Relaxed point defects in V2S2O11 (C2/c)

Each is one defect in a periodic cell, named by the atoms that it adds and removes. Nearby atoms may have rearranged, and its site needn't be the most stable one. Unless it was free, the lattice is the bulk crystal's, which may come from another functional.

One interstitial S atom (O66S13V12, charge +6), loosely relaxed in r2SCAN:
91
Lattice="-3.4483 0 9.1562 -7.5687 -8.0556 -0.0975 7.5687 -8.0556 0.0975" pbc="T T T"
O -2.35 -8.888 0.457
O 5.207 -6.209 0.512
O -2.426 -3.156 0.483
O -2.78 -11.516 0.647
S 4.327 -9.848 0.774
O -2.674 -6.204 0.765
S 1.949 -12.517 0.932
S -5.832 -9.943 0.874
O 5.308 -8.805 0.948
O 1.119 -13.654 1.129
O 1.291 -11.201 1.052
O -6.499 -8.59 1.109
S 1.939 -7.303 1.12
O 1.153 -6.08 1.332
O 0.907 -2.979 1.341
O 1.209 -8.5 1.509
V -2.732 -10.33 1.675
O -4.59 -9.86 1.697
O -4.446 -4.477 1.77
O 3.19 -7.241 1.94
V -2.652 -5.141 1.919
O 3.593 -10.014 2.148
V 5.126 -7.043 2.133
O -1.006 -10.38 2.235
O -0.971 -4.748 2.158
O -0.818 -15.154 2.282
V 0.624 -10.177 2.632
V -6.601 -7.573 2.676
O -4.788 -7.212 2.776
V 0.633 -4.975 2.857
O 2.624 -4.712 2.961
O -2.759 -13.711 3.24
O -3.069 -11.346 3.344
O -2.859 -8.563 3.366
O 5.007 -8.485 3.513
O -2.816 -6.129 3.488
S -3.734 -12.61 3.644
O 1.002 -11.335 3.644
O -2.273 -2.873 3.55
S 4.423 -9.822 3.666
O -6.756 -8.74 3.711
S -3.602 -7.402 3.698
O 0.423 -6.155 3.869
O 0.314 -8.885 4.114
O -6.933 -6.087 4.067
O 0.481 -3.547 4.178
O 3.345 -9.81 4.625
O -3.94 -12.709 5.092
O -4.084 -7.37 5.093
O -4.419 -10.119 5.333
O 3.221 -7.227 5.299
S -7.363 -6.236 5.459
O -4.181 -4.736 5.481
S 0.072 -8.905 5.568
O -8.161 -7.442 5.617
S 0.05 -3.543 5.599
O -0.72 -13.094 5.855
O -0.614 -10.241 5.885
O -0.679 -4.797 5.878
O -0.678 -2.363 5.929
O -0.76 -7.837 6.005
O -6.255 -11.698 6.345
O 1.367 -8.969 6.294
V 3.211 -8.435 6.306
V -4.474 -11.247 6.421
O -6.272 -6.178 6.421
V -4.26 -5.972 6.461
O -2.675 -0.675 6.6
O -2.549 -11.488 6.946
V -0.932 -11.68 6.999
O -2.642 -6.092 7.037
V -8.619 -8.605 7.226
O 1.106 -11.563 7.274
O -6.656 -8.926 7.348
O 0.986 -6.248 7.402
V -0.942 -5.89 7.5
O -4.423 -2.32 7.748
O -4.559 -13.078 7.892
O -4.684 -10.163 7.939
O -4.605 -7.733 7.871
O 2.953 -7.452 7.983
S -5.26 -3.439 7.972
S -5.436 -8.859 8.166
O -8.759 -7.366 8.185
S 2.215 -6.187 8.204
O -4.644 -4.729 8.163
O -0.975 -4.709 8.535
O -8.92 -9.959 8.589
O -0.879 -12.491 8.682
O -1.137 -7.338 8.848
O -0.084 -9.759 8.917

One interstitial S atom (O66S13V12, charge +5, atomic moments summing to 0.9 μB), loosely relaxed in r2SCAN:
91
Lattice="-3.4483 0 9.1562 -7.5687 -8.0556 -0.0975 7.5687 -8.0556 0.0975" pbc="T T T"
O -2.366 -8.884 0.458
O 5.229 -6.091 0.473
O -2.443 -3.187 0.486
O -2.78 -11.5 0.658
S 4.291 -9.873 0.787
O -2.654 -6.181 0.775
S 1.946 -12.532 0.922
S -5.825 -9.944 0.869
O 5.28 -8.833 0.918
O 1.285 -11.214 1.033
O 1.108 -13.663 1.111
O -6.489 -8.598 1.093
S 1.941 -7.312 1.112
O 1.159 -6.086 1.333
O 0.903 -2.979 1.32
O 1.188 -8.505 1.482
V -2.736 -10.332 1.705
O -4.597 -9.873 1.709
O -4.458 -4.493 1.761
O 3.181 -7.279 1.93
V -2.631 -5.11 1.925
O 3.573 -10.034 2.141
V 5.135 -7.131 2.11
O -0.992 -10.354 2.225
O -0.943 -4.772 2.178
O -0.785 -15.179 2.286
V 0.638 -10.183 2.613
V -6.633 -7.582 2.668
O -4.798 -7.208 2.766
V 0.682 -4.966 2.865
O 2.627 -4.637 2.935
O -2.812 -13.715 3.302
O -3.055 -11.322 3.358
O -2.856 -8.534 3.356
O -2.838 -6.104 3.486
S -3.715 -12.611 3.635
O 1.006 -11.345 3.626
O 5.068 -8.607 3.592
O -2.359 -3.015 3.563
S 4.429 -9.894 3.736
O -6.782 -8.754 3.701
S -3.62 -7.382 3.683
O 0.511 -6.135 3.898
O 0.349 -8.889 4.109
O -6.904 -6.084 4.089
O 0.464 -3.524 4.17
O 3.334 -9.866 4.674
O -4.001 -12.659 5.089
O -4.096 -7.36 5.084
O -4.4 -10.094 5.346
O 3.216 -7.224 5.3
S -7.348 -6.231 5.471
O -4.191 -4.739 5.492
S 0.089 -8.903 5.559
O -8.16 -7.429 5.623
S 0.031 -3.514 5.589
O -0.706 -13.084 5.86
O -0.601 -10.238 5.877
O -0.699 -4.768 5.873
O -0.715 -2.336 5.9
O -0.749 -7.834 5.979
O -6.287 -11.643 6.342
O 1.369 -8.966 6.305
V -4.481 -11.251 6.404
V 3.206 -8.394 6.35
O -6.271 -6.179 6.45
V -4.25 -5.982 6.466
O -2.672 -0.662 6.622
O -2.54 -11.474 6.937
V -0.925 -11.671 7.002
O -2.63 -6.096 7.023
V -8.612 -8.6 7.227
O 1.115 -11.573 7.278
O -6.651 -8.931 7.339
O 0.975 -6.222 7.372
V -0.921 -5.881 7.499
O -4.553 -13.056 7.785
O -4.432 -2.318 7.778
O -4.688 -10.171 7.95
O -4.604 -7.743 7.875
O 2.936 -7.42 7.972
S -5.259 -3.446 7.989
S -5.436 -8.87 8.173
O -8.734 -7.364 8.193
S 2.199 -6.13 8.213
O -4.627 -4.73 8.171
O -0.963 -4.708 8.542
O -8.893 -9.964 8.588
O -0.883 -12.508 8.67
O -1.142 -7.339 8.835
O -0.105 -9.8 8.91

O in place of one V atom (O67S12V11, charge +1, atomic moments summing to 1.8 μB), loosely relaxed in r2SCAN:
90
Lattice="-3.4483 0 9.1562 -7.5687 -8.0556 -0.0975 7.5687 -8.0556 0.0975" pbc="T T T"
O -2.342 -8.855 0.393
O -2.343 -3.432 0.46
O 5.247 -6.174 0.57
O -2.442 -11.478 0.727
S -5.585 -10.067 0.676
O -6.607 -9.009 0.821
O -2.537 -6.062 0.798
O 4.854 -8.746 0.878
S 1.783 -7.245 0.95
S 1.923 -12.56 0.978
O 1.124 -3.172 1.061
O 1.07 -13.657 1.2
O 1.245 -11.23 1.171
O 1.059 -5.966 1.151
O 0.998 -8.385 1.299
V -2.508 -10.273 1.738
O -4.513 -9.914 1.662
V -2.59 -4.859 1.813
O -4.469 -4.471 1.814
V 4.796 -7.537 1.885
O 2.983 -7.14 1.871
O -0.837 -15.298 2.171
O -0.871 -10.081 2.3
O -0.887 -4.692 2.342
V 0.839 -10.236 2.771
O 2.776 -9.836 2.819
O -7.51 -7.91 2.827
V 0.777 -4.927 2.822
O 2.698 -4.53 2.768
O -4.922 -7.289 2.921
O -2.836 -13.745 3.22
O -2.85 -8.329 3.243
O -2.954 -11.321 3.322
O -2.722 -2.902 3.264
O -2.951 -5.913 3.434
S -3.663 -12.612 3.54
O -7.868 -8.896 3.467
O 4.641 -8.534 3.488
S 3.962 -9.884 3.693
S -3.657 -7.203 3.671
O 0.819 -11.434 3.792
O 0.749 -6.133 3.83
O 0.656 -8.819 4.149
O -6.863 -6.013 4.147
O 0.681 -3.474 4.155
O -4.074 -12.631 4.962
O 3.551 -9.921 5.108
O -3.959 -7.263 5.117
O -4.178 -10.011 5.33
O -4.24 -4.643 5.418
O 3.39 -7.308 5.537
S -7.304 -6.124 5.519
S 0.228 -8.858 5.573
S 0.241 -3.489 5.581
O -8.032 -7.451 5.653
O -0.495 -10.147 5.755
O -0.499 -4.767 5.779
O -0.603 -7.729 5.897
O -0.581 -2.344 5.855
O -0.621 -13.117 6.027
O -6.141 -11.601 6.364
V -4.206 -11.21 6.354
O 1.43 -8.914 6.443
V 3.353 -8.534 6.529
O -6.14 -6.235 6.45
V -4.239 -5.815 6.473
O -2.541 -11.406 6.848
O -2.531 -5.956 6.919
O -2.513 -0.672 6.875
O -6.435 -8.894 7.218
V -8.373 -8.539 7.185
O 1.096 -11.545 7.389
V -0.85 -11.202 7.368
O 1.077 -6.303 7.423
V -0.836 -5.868 7.35
O -4.476 -13.149 7.891
O -4.439 -7.718 7.911
O -4.462 -2.328 7.928
O -4.544 -10.14 7.962
O -4.578 -4.744 8.047
S -5.279 -8.857 8.147
O 2.994 -7.516 8.154
S -5.313 -3.45 8.207
O -8.412 -7.432 8.314
S 2.272 -6.217 8.299
O -0.916 -9.977 8.358
O -0.79 -4.718 8.433
O -8.481 -10.104 8.477
O -0.977 -12.557 8.742
O -1.165 -7.303 8.725

O in place of one V atom (O67S12V11, charge -1), loosely relaxed in r2SCAN:
90
Lattice="-3.4483 0 9.1562 -7.5687 -8.0556 -0.0975 7.5687 -8.0556 0.0975" pbc="T T T"
O -2.337 -8.827 0.416
O -2.344 -3.477 0.392
O 5.224 -6.165 0.562
O -2.519 -6.09 0.744
O -2.596 -11.422 0.78
S -5.693 -10.025 0.83
O -6.564 -8.905 0.933
O 4.934 -8.765 0.923
S 1.834 -7.232 0.94
S 1.935 -12.536 0.983
O 1.123 -5.949 1.111
O 1.03 -13.59 1.206
O 1.294 -11.182 1.151
O 1.232 -3.238 1.206
O 1.032 -8.366 1.287
V -2.623 -10.225 1.809
O -4.506 -9.866 1.767
V -2.567 -4.925 1.804
O -4.456 -4.48 1.807
V 4.871 -7.543 1.917
O 3.026 -7.148 1.856
O -0.835 -15.281 2.196
O -0.888 -10.079 2.271
O -0.854 -4.661 2.263
V 0.785 -10.221 2.739
O -4.817 -7.244 2.716
V 0.82 -4.827 2.722
O 2.771 -9.824 2.841
O 2.782 -4.518 2.823
O -7.468 -7.892 2.889
O -2.78 -13.765 3.283
O -2.746 -8.39 3.295
O -2.719 -2.897 3.256
O -2.867 -11.342 3.413
O -2.853 -5.971 3.356
O 4.647 -8.536 3.508
S -3.651 -7.277 3.517
S -3.601 -12.625 3.6
O -7.848 -8.791 3.625
O 0.776 -11.433 3.749
S 3.958 -9.888 3.697
O 0.806 -6.043 3.737
O 0.632 -8.806 4.135
O 0.659 -3.424 4.136
O -7.034 -6.021 4.175
O -4.024 -12.661 5.024
O -4.014 -7.265 5.003
O 3.565 -9.941 5.12
O -4.281 -4.681 5.283
O -4.202 -10.037 5.379
O 3.384 -7.34 5.544
S 0.205 -8.865 5.555
S -7.399 -6.145 5.553
S 0.221 -3.509 5.558
O -0.522 -10.156 5.727
O -8.093 -7.478 5.73
O -0.499 -4.807 5.708
O -0.625 -7.74 5.89
O -0.618 -2.394 5.891
O -0.699 -13.145 6.127
O -6.159 -11.636 6.339
V -4.292 -5.894 6.289
V -4.217 -11.241 6.401
O 1.402 -8.928 6.426
O -6.181 -6.24 6.441
V 3.343 -8.56 6.548
O -2.57 -6.007 6.835
O -2.549 -11.386 6.898
O -2.552 -0.687 6.931
O 1.099 -11.582 7.321
O -6.476 -8.929 7.256
V -8.412 -8.607 7.33
V -0.908 -5.877 7.298
V -0.824 -11.23 7.353
O 1.05 -6.276 7.413
O -4.493 -13.152 7.89
O -4.44 -7.786 7.861
O -4.559 -4.764 7.945
O -4.48 -2.345 7.874
O -4.606 -10.199 8.009
O 2.951 -7.515 8.148
S -5.305 -8.887 8.17
S -5.301 -3.497 8.151
O -0.83 -9.996 8.341
S 2.233 -6.213 8.291
O -0.894 -4.686 8.334
O -8.442 -7.425 8.372
O -8.533 -10.071 8.59
O -0.963 -12.56 8.748
O -1.129 -7.302 8.706

O in place of one V atom (O67S12V11, charge -3), loosely relaxed in r2SCAN:
90
Lattice="-3.4483 0 9.1562 -7.5687 -8.0556 -0.0975 7.5687 -8.0556 0.0975" pbc="T T T"
O -2.332 -8.778 0.398
O -2.372 -3.436 0.409
O 5.314 -6.132 0.558
S -5.655 -9.943 0.723
O -2.569 -11.387 0.796
O -6.475 -8.791 0.779
O -2.514 -6.04 0.808
S 1.887 -12.538 0.986
S 1.902 -7.208 0.979
O 1.236 -11.186 1.141
O 5.256 -8.787 1.115
O 1.165 -5.91 1.112
O 1.26 -3.148 1.111
O 0.981 -13.59 1.225
O 1.042 -8.315 1.299
O -4.487 -9.798 1.71
V -2.629 -10.165 1.798
O 3.077 -7.144 1.849
V -2.578 -4.854 1.849
O -4.502 -4.47 1.802
V 5.1 -7.477 2.003
O -0.895 -9.993 2.278
O -0.857 -4.574 2.283
O -0.953 -15.394 2.671
V 0.78 -10.189 2.736
O -4.803 -7.202 2.717
V 0.831 -4.825 2.694
O -0.545 -1.685 2.67
O 2.714 -9.815 2.827
O 2.782 -4.47 2.776
O -7.714 -8.699 3.085
O -2.774 -13.666 3.294
O -2.738 -8.331 3.314
O -2.869 -2.961 3.333
O -2.913 -11.253 3.423
O -2.861 -5.913 3.403
S -3.653 -7.226 3.539
S -3.626 -12.55 3.588
O 4.584 -8.588 3.622
O 0.735 -11.402 3.747
S 3.882 -9.876 3.734
O 0.791 -6.054 3.693
O 0.641 -8.781 4.174
O -6.853 -5.967 4.213
O 0.77 -3.461 4.174
O -4.093 -12.602 4.996
O -4.026 -7.233 5.019
O 3.401 -9.961 5.149
O -4.29 -4.647 5.337
O -4.226 -9.987 5.423
O 3.329 -7.327 5.54
S -7.319 -6.126 5.535
S 0.192 -8.851 5.583
S 0.255 -3.51 5.563
O -0.534 -10.143 5.731
O -7.993 -7.485 5.675
O -0.477 -4.795 5.719
O -0.584 -2.374 5.825
O -0.652 -7.728 5.908
O -0.668 -13.163 6.121
V -4.28 -5.871 6.332
O -6.168 -11.611 6.405
V -4.225 -11.216 6.419
O 1.36 -8.899 6.488
V 3.335 -8.56 6.533
O -6.149 -6.224 6.516
O -2.549 -11.404 6.872
O -2.553 -5.979 6.853
O -2.535 -0.685 6.853
O -6.415 -8.896 7.226
V -8.387 -8.552 7.224
O 1.106 -11.587 7.341
V -0.83 -11.251 7.344
V -0.885 -5.882 7.332
O 1.076 -6.265 7.428
O -4.456 -13.145 7.842
O -4.39 -7.762 7.874
O -4.492 -2.319 7.892
O -4.567 -10.169 8.039
O -4.54 -4.73 8
O 2.986 -7.503 8.133
S -5.275 -8.856 8.163
S -5.305 -3.474 8.179
O -0.835 -10.012 8.332
O -8.421 -7.371 8.268
S 2.274 -6.202 8.293
O -0.856 -4.672 8.348
O -8.438 -10.032 8.51
O -1.017 -12.575 8.75
O -1.112 -7.283 8.713

O in place of one V atom (O67S12V11, charge -2, atomic moments summing to 0.9 μB), loosely relaxed in r2SCAN:
90
Lattice="-3.4483 0 9.1562 -7.5687 -8.0556 -0.0975 7.5687 -8.0556 0.0975" pbc="T T T"
O -2.322 -8.785 0.395
O -2.366 -3.435 0.415
O 5.304 -6.136 0.561
S -5.657 -9.954 0.727
O -2.562 -11.391 0.779
O -6.48 -8.802 0.796
O -2.52 -6.038 0.79
S 1.886 -12.544 0.989
S 1.902 -7.217 0.979
O 1.236 -11.194 1.148
O 5.26 -8.763 1.1
O 1.173 -5.919 1.124
O 1.251 -3.152 1.13
O 0.985 -13.601 1.225
O 1.048 -8.325 1.303
O -4.481 -9.807 1.703
V -2.625 -10.174 1.784
V -2.585 -4.865 1.843
O -4.497 -4.476 1.801
O 3.084 -7.155 1.853
V 5.075 -7.457 1.982
O -0.898 -10.008 2.278
O -0.854 -4.597 2.28
O -0.969 -15.349 2.677
V 0.777 -10.197 2.744
O -4.821 -7.219 2.731
V 0.826 -4.835 2.704
O -0.542 -1.603 2.691
O 2.719 -9.827 2.823
O 2.773 -4.481 2.78
O -7.719 -8.61 3.078
O -2.78 -13.674 3.29
O -2.738 -8.335 3.308
O -2.838 -2.942 3.317
O -2.916 -11.261 3.41
O -2.875 -5.917 3.384
S -3.659 -7.238 3.536
S -3.629 -12.555 3.585
O 4.584 -8.575 3.596
S 3.889 -9.874 3.722
O 0.782 -6.056 3.71
O 0.732 -11.406 3.756
O 0.639 -8.791 4.175
O -6.863 -5.968 4.215
O 0.762 -3.463 4.167
O -4.087 -12.603 4.998
O -4.013 -7.235 5.023
O 3.423 -9.956 5.14
O -4.29 -4.657 5.327
O -4.212 -9.998 5.403
O 3.339 -7.329 5.536
S -7.325 -6.121 5.54
S 0.196 -8.852 5.588
S 0.256 -3.505 5.564
O -0.528 -10.146 5.747
O -8 -7.481 5.685
O -0.474 -4.792 5.727
O -0.582 -2.368 5.821
O -0.647 -7.73 5.911
O -0.669 -13.157 6.129
V -4.287 -5.876 6.327
O -6.16 -11.604 6.399
V -4.22 -11.215 6.411
O 1.37 -8.901 6.485
V 3.341 -8.561 6.528
O -6.148 -6.223 6.516
O -2.546 -11.393 6.871
O -2.554 -5.975 6.861
O -2.536 -0.678 6.859
O -6.418 -8.896 7.225
V -8.385 -8.552 7.232
O 1.102 -11.582 7.345
V -0.892 -5.877 7.332
V -0.825 -11.255 7.355
O 1.076 -6.26 7.428
O -4.454 -13.142 7.857
O -4.388 -7.764 7.867
O -4.491 -2.316 7.894
O -4.567 -10.172 8.022
O -4.541 -4.729 7.996
O 2.983 -7.504 8.133
S -5.273 -8.856 8.157
S -5.302 -3.472 8.181
O -8.42 -7.38 8.284
S 2.274 -6.202 8.286
O -0.838 -10.026 8.354
O -0.864 -4.677 8.358
O -8.456 -10.042 8.509
O -1.019 -12.579 8.748
O -1.106 -7.287 8.716

O in place of one S atom (O67S11V12, charge +2), loosely relaxed in r2SCAN:
90
Lattice="-3.4483 0 9.1562 -7.5687 -8.0556 -0.0975 7.5687 -8.0556 0.0975" pbc="T T T"
O -2.379 -8.84 0.29
O -2.461 -3.462 0.42
O 5.292 -6.124 0.548
O -2.408 -11.432 0.726
S -5.572 -9.838 0.729
O 4.999 -8.728 0.899
O -6.209 -8.459 0.858
O -2.618 -6.073 0.902
S 1.899 -7.202 1.009
S 1.871 -12.553 1.097
O 1.161 -5.901 1.141
O 1.066 -2.832 1.071
O 1.106 -11.294 1.293
O 1.067 -8.314 1.334
O 1.06 -13.711 1.359
V -2.534 -10.209 1.71
O -4.45 -9.843 1.694
V 5.022 -7.53 1.924
O 3.093 -7.109 1.876
V -2.59 -4.831 1.874
O -4.517 -4.428 1.89
O -0.823 -15.484 2.282
O -0.892 -9.95 2.298
O -0.872 -4.631 2.262
V -6.661 -7.622 2.48
V 0.81 -4.878 2.727
O 2.716 -4.439 2.737
V 0.747 -10.22 2.874
O 2.682 -9.856 2.941
O -4.907 -6.952 2.9
O -2.82 -13.689 3.21
O -2.879 -8.259 3.232
O -2.917 -11.275 3.322
O -2.792 -2.926 3.306
O -6.588 -8.892 3.411
S -3.647 -12.555 3.505
O 4.608 -8.566 3.524
O -2.896 -5.845 3.511
S 3.928 -9.878 3.733
S -3.638 -7.133 3.666
O 0.767 -6.072 3.753
O 0.61 -11.418 3.893
O 0.63 -3.442 4.149
O 0.556 -8.781 4.229
O -7.278 -6.319 4.298
O -4.093 -12.6 4.934
O -0.833 -14.753 4.959
O -8.318 -8.066 5.119
O -3.997 -7.248 5.112
O 3.565 -9.918 5.192
O -4.094 -10.01 5.325
O 3.283 -7.349 5.521
O -4.323 -4.673 5.46
S 0.111 -8.787 5.635
S 0.247 -3.542 5.556
O -0.482 -4.798 5.777
O -0.649 -10.033 5.877
O -0.674 -2.423 5.891
O -0.649 -7.617 5.96
O -6.344 -6.569 6.163
O -6.158 -11.55 6.349
V -4.19 -11.227 6.317
O 1.339 -8.895 6.509
V 3.194 -8.557 6.523
V -4.19 -5.878 6.478
O -2.517 -11.504 6.832
V -8.461 -8.847 6.817
O -7.289 -6.149 6.945
O -2.541 -5.849 6.975
O -2.562 -0.734 6.999
O -6.46 -8.974 7.098
O 0.887 -11.552 7.378
O -8.252 -7.136 7.432
O 1.093 -6.257 7.41
V -0.807 -5.839 7.438
V -0.962 -11.082 7.525
O -4.433 -13.141 7.844
O -4.536 -7.7 7.779
O -4.555 -2.501 7.815
O -4.53 -10.13 7.91
S -5.329 -8.878 8.048
O -4.902 -4.917 7.988
O 2.991 -7.507 8.125
S -5.471 -3.542 8.169
S 2.289 -6.18 8.294
O -0.739 -4.631 8.448
O -1.138 -9.883 8.521
O -8.445 -9.84 8.521
O -1.092 -7.245 8.741
O -1.113 -12.541 8.836

O in place of one S atom (O67S11V12, charge +4, atomic moments summing to 3.4 μB), loosely relaxed in r2SCAN:
90
Lattice="-3.4483 0 9.1562 -7.5687 -8.0556 -0.0975 7.5687 -8.0556 0.0975" pbc="T T T"
O -2.437 -3.5 0.32
O -2.381 -8.818 0.495
O 5.407 -6.152 0.592
O -2.425 -6.089 0.735
S 1.956 -12.511 0.949
O -2.604 -11.413 0.914
O 5.146 -8.715 0.935
S 1.846 -7.19 0.982
O 1.075 -13.751 1.126
O 1.129 -11.338 1.192
S -5.783 -9.896 1.173
O 1.192 -5.876 1.189
O -6.526 -8.628 1.372
O 1.016 -8.294 1.354
O 0.963 -2.968 1.568
V -2.51 -4.88 1.745
O 3.118 -7.158 1.784
O -4.508 -4.543 1.798
O -4.53 -9.851 1.928
V 4.963 -7.506 1.921
V -2.571 -10.281 2.019
O -0.864 -10.096 2.338
O -0.871 -4.673 2.292
V -6.692 -6.94 2.364
O -0.775 -15.192 2.462
O -4.756 -7.283 2.641
O 2.754 -9.768 2.716
V 0.847 -10.132 2.824
V 0.81 -4.832 2.805
O 2.746 -4.461 2.845
O -2.795 -2.932 3.189
O -2.839 -13.786 3.267
O -2.742 -8.389 3.316
O -2.871 -5.956 3.33
O -2.876 -11.374 3.528
O 4.671 -8.567 3.49
S -3.577 -7.242 3.547
S -3.65 -12.661 3.614
S 3.935 -9.884 3.625
O -6.452 -6.051 3.83
O 0.801 -6.052 3.8
O 0.893 -11.32 3.858
O 0.568 -8.739 4.153
O -7.127 -8.693 4.325
O 0.627 -3.425 4.254
O -0.857 -12.959 4.882
O -4.069 -12.745 5.046
O 3.438 -9.936 5.019
O -4.04 -7.208 4.97
O -7.935 -8.231 5.106
O 0.029 -13.738 5.16
O -4.219 -4.521 5.211
O -4.265 -10.123 5.433
O 3.238 -7.358 5.421
S 0.118 -8.771 5.568
S 0.223 -3.602 5.663
O -0.655 -10.041 5.759
O -0.414 -4.93 5.768
O -0.669 -7.629 5.904
O -0.704 -2.575 6.093
V -4.09 -5.707 6.238
O -6.15 -11.693 6.449
V -4.235 -11.386 6.379
O 1.314 -8.906 6.449
V 3.201 -8.569 6.422
O -2.502 -5.842 6.821
O -2.638 -0.82 6.751
O -2.544 -11.442 6.887
O -5.557 -7.054 6.947
O 0.906 -11.596 7.272
V -8.648 -8.963 7.337
V -0.913 -11.026 7.394
O -6.621 -9.297 7.383
V -0.795 -5.866 7.413
O 1.088 -6.309 7.496
O -4.722 -7.761 7.705
O -4.763 -4.812 7.814
O -4.607 -2.39 7.76
O -4.43 -13.144 7.855
O -8.441 -7.482 7.872
O -4.497 -10.171 8.122
O 3.041 -7.514 8.079
S -5.445 -3.506 8.061
S -5.524 -9.179 8.295
S 2.332 -6.222 8.299
O -0.774 -4.647 8.41
O -0.984 -9.872 8.455
O -1.049 -12.566 8.718
O -1.223 -7.256 8.703
O -8.899 -9.96 8.855

O in place of one S atom (O67S11V12, charge -2), loosely relaxed in r2SCAN:
90
Lattice="-3.4483 0 9.1562 -7.5687 -8.0556 -0.0975 7.5687 -8.0556 0.0975" pbc="T T T"
O -2.36 -8.868 0.384
O -2.474 -3.494 0.471
O 5.151 -6.116 0.571
O -2.557 -11.456 0.763
O -2.462 -6.103 0.819
S -5.63 -9.96 0.92
O 4.961 -8.752 0.906
O 1.12 -13.816 1.045
S 1.912 -12.631 0.969
S 1.862 -7.197 1.018
O -6.358 -8.675 1.102
O 1.128 -11.396 1.239
O 1.145 -5.89 1.164
O 1.001 -8.303 1.339
O 1.088 -3.012 1.408
V -2.578 -10.245 1.776
V -2.558 -4.898 1.833
O -4.518 -4.583 1.82
O -4.453 -9.889 1.874
V 5.009 -7.55 1.936
O 3.033 -7.152 1.912
O -0.889 -15.472 2.273
O -0.873 -10.07 2.259
O -0.877 -4.653 2.313
V -6.706 -7.504 2.632
O -4.697 -7.262 2.596
V 0.79 -10.22 2.807
O 2.704 -9.873 2.808
V 0.83 -4.81 2.753
O 2.778 -4.474 2.798
O -2.796 -13.758 3.271
O -2.69 -8.368 3.299
O -2.846 -2.986 3.305
O -2.846 -11.348 3.417
O -2.875 -5.952 3.423
O 4.607 -8.625 3.517
O -6.628 -5.859 3.494
S -3.607 -12.618 3.585
S -3.585 -7.27 3.558
S 3.892 -9.912 3.719
O -6.727 -8.566 3.804
O 0.842 -6.033 3.759
O 0.72 -11.369 3.883
O 0.556 -8.794 4.157
O 0.63 -3.449 4.18
O -0.05 -13.888 4.642
O -4.067 -12.673 4.997
O -4.087 -7.31 4.951
O 3.427 -9.943 5.115
O -4.398 -4.677 5.317
O -4.249 -10.09 5.376
S 0.145 -8.816 5.589
O -8.451 -7.878 5.597
O 3.549 -7.321 5.621
O -7.041 -5.26 5.648
S 0.169 -3.58 5.59
O -0.5 -4.907 5.706
O -0.605 -10.104 5.8
O -0.713 -7.7 5.876
O -0.714 -2.53 5.963
O -6.222 -6.266 6.346
V -4.433 -5.897 6.317
O -6.19 -11.678 6.364
V -4.279 -11.29 6.403
O 1.325 -8.855 6.446
V 3.351 -8.554 6.605
O -2.551 -11.509 6.84
O -2.663 -6.045 6.873
V -8.439 -8.499 7.071
O -2.72 -0.879 7.117
O -6.499 -9.059 7.222
V -1.009 -5.885 7.327
O 0.948 -11.471 7.417
V -0.955 -11.08 7.441
O 0.982 -6.244 7.424
O -4.555 -7.764 7.814
O -4.567 -13.115 7.892
O -4.552 -10.188 7.984
O -4.717 -4.739 7.971
O -4.608 -2.328 7.998
S -5.361 -8.918 8.117
O -8.388 -7.251 8.103
O 2.888 -7.468 8.176
S -5.429 -3.473 8.218
S 2.158 -6.185 8.307
O -1.013 -4.643 8.307
O -1.167 -9.864 8.421
O -0.98 -12.491 8.748
O -8.59 -10.048 8.726
O -1.136 -7.255 8.763

O in place of one S atom (O67S11V12, charge -4, atomic moments summing to 1.7 μB), loosely relaxed in r2SCAN:
90
Lattice="-3.4483 0 9.1562 -7.5687 -8.0556 -0.0975 7.5687 -8.0556 0.0975" pbc="T T T"
O -2.461 -8.92 0.446
O -2.499 -3.511 0.363
O 5.196 -6.146 0.545
O -2.386 -6.115 0.701
S 1.931 -12.658 0.918
O -2.635 -11.517 0.875
S -5.62 -9.962 0.916
O 5.051 -8.811 0.918
O 1.106 -13.811 1.02
S 1.925 -7.208 1.03
O -6.38 -8.737 1.097
O 1.19 -11.394 1.199
O 1.204 -5.898 1.17
O 1.05 -8.31 1.335
O 1.151 -3.081 1.36
V -2.519 -4.922 1.727
O -4.476 -4.633 1.744
V -2.617 -10.267 1.843
O -4.466 -9.917 1.926
V 5.101 -7.591 1.938
O 3.081 -7.161 1.931
O -0.853 -10.131 2.231
O -0.845 -4.614 2.203
O -0.869 -15.503 2.299
O -4.568 -7.315 2.521
V 0.836 -4.79 2.724
V 0.797 -10.273 2.784
O 2.715 -9.906 2.827
V -6.594 -7.432 2.783
O 2.792 -4.481 2.914
O -2.567 -8.4 3.243
O -2.752 -13.727 3.332
O -2.748 -5.985 3.309
O -2.816 -3.001 3.266
O -2.846 -11.318 3.515
O 4.622 -8.649 3.526
S -3.477 -7.3 3.492
O -6.595 -6.024 3.578
S -3.577 -12.609 3.675
S 3.92 -9.939 3.712
O 0.782 -6.015 3.733
O 0.711 -11.419 3.864
O -6.55 -8.6 3.897
O 0.551 -8.812 4.106
O 0.587 -3.443 4.149
O -3.928 -7.317 4.883
O -3.996 -12.669 5.102
O 3.477 -9.979 5.118
O -4.509 -4.636 5.155
O -4.324 -10.072 5.484
S 0.155 -8.789 5.541
O -0.381 -13.619 5.569
O -8.462 -7.862 5.564
O 3.598 -7.363 5.613
S 0.141 -3.578 5.565
O -0.56 -4.882 5.669
O -1.124 -12.647 5.77
O -0.633 -10.043 5.78
O -0.669 -7.646 5.811
O -0.706 -2.496 5.943
V -4.436 -5.858 6.206
O -6.226 -11.719 6.333
O 1.34 -8.846 6.385
V -4.316 -11.289 6.494
O -5.945 -6.348 6.502
V 3.387 -8.597 6.6
O -2.609 -6.101 6.9
V -8.395 -8.494 7.045
O -2.631 -11.24 7.05
O -2.679 -0.923 7.11
O -6.453 -8.955 7.241
O 0.97 -11.606 7.29
V -1.01 -5.886 7.322
V -0.905 -11.072 7.416
O 1.024 -6.248 7.395
O -4.525 -13.135 7.876
O -4.556 -4.62 7.903
O -4.731 -2.228 7.921
O -4.358 -8.002 8.01
O -4.771 -10.372 8.106
O -8.429 -7.237 8.063
S -5.419 -3.467 8.117
S -5.365 -8.987 8.209
O 2.927 -7.485 8.151
S 2.188 -6.206 8.284
O -1.004 -4.626 8.292
O -0.821 -9.89 8.462
O -0.994 -12.529 8.687
O -8.501 -10.041 8.745
O -1.068 -7.26 8.779
